Relaxed structures: In0.8125Al0.1875As0.625Sb0.375/GaSb on GaSb(001)

Each layer is strained to the substrate's lattice, and an alloy is one quasirandom cell.

A superlattice of the two layers (Al4As15Ga24In20Sb33), relaxed in r2SCAN:
96
Lattice="8.6394 0 0 0 8.6394 0 0 0 37.0499" pbc="T T T"
In 4.309 4.327 0.679
Al 8.622 4.327 0.693
In 4.412 8.637 0.824
In 8.555 8.635 0.794
Sb 2.069 4.329 2.305
Sb 6.543 4.337 2.312
Sb 2.15 -0.001 2.44
As 6.496 8.629 2.424
In 6.491 2.101 3.981
In 6.489 6.545 4.031
In 2.133 2.208 4.1
In 2.135 6.44 4.115
As 4.347 2.147 5.53
As 8.592 2.243 5.58
As 8.611 6.412 5.621
As 4.331 6.51 5.576
Al 8.551 4.312 6.942
In 0.002 0.025 7.039
In 4.404 4.311 7.032
In 4.293 0.031 7.127
As 6.624 4.314 8.444
Sb 2.034 4.232 8.54
As 6.517 0 8.56
As 2.094 0.099 8.642
In 6.604 2.192 10.018
In 6.61 6.44 10.008
Al 2.012 2.076 10.112
In 2.041 6.552 10.118
Sb 4.255 2.131 11.527
As 0.064 2.209 11.642
Sb 4.363 6.501 11.627
As 8.607 6.413 11.73
Al 0.016 4.295 13.036
In 8.576 0.012 13.19
In 4.458 0.032 13.339
In 4.292 4.285 13.254
Sb 6.62 4.29 14.739
Sb 2.005 4.313 14.79
Sb 2.156 0 14.873
As 6.555 0.018 14.888
In 6.526 6.52 16.427
In 6.53 2.111 16.476
In 2.127 2.18 16.563
In 2.13 6.455 16.555
As 4.35 2.166 18
As 4.358 6.467 17.983
As 8.624 2.145 18.089
As 8.613 6.491 18.066
Ga 4.356 4.32 19.321
Ga 4.331 8.634 19.304
Ga 8.62 4.323 19.365
Ga 8.637 8.634 19.387
Sb 2.179 4.322 20.836
Sb 6.475 4.32 20.889
Sb 2.184 8.633 20.856
Sb 6.463 8.636 20.873
Ga 2.173 2.164 22.366
Ga 6.471 2.154 22.394
Ga 2.174 6.472 22.374
Ga 6.47 6.483 22.397
Sb 0.008 2.158 23.895
Sb 4.315 2.16 23.915
Sb 0.007 6.48 23.898
Sb 4.316 6.478 23.92
Ga 0.004 0 25.423
Ga 4.317 0 25.437
Ga 0.002 4.318 25.422
Ga 4.318 4.318 25.436
Sb 2.157 0 26.957
Sb 6.483 0 26.955
Sb 2.159 4.319 26.956
Sb 6.481 4.318 26.953
Ga 2.161 2.16 28.48
Ga 6.478 2.161 28.482
Ga 2.161 6.48 28.48
Ga 6.477 6.477 28.482
Sb 0.002 2.167 30
Sb 4.316 2.156 30.01
Sb 0.002 6.473 30
Sb 4.316 6.483 30.011
Ga 8.636 0.001 31.507
Ga 0.01 4.32 31.536
Ga 4.308 4.319 31.533
Ga 4.318 0.001 31.551
Sb 6.479 4.32 33.035
Sb 2.134 0.003 33.053
Sb 6.5 0.003 33.051
Sb 2.159 4.319 33.081
Ga 2.137 2.144 34.604
Ga 6.495 2.171 34.567
Ga 2.137 6.498 34.596
Ga 6.493 6.472 34.562
Sb 4.334 2.122 36.065
Sb 8.617 2.216 36.142
Sb 8.619 6.426 36.131
Sb 4.331 6.523 36.056
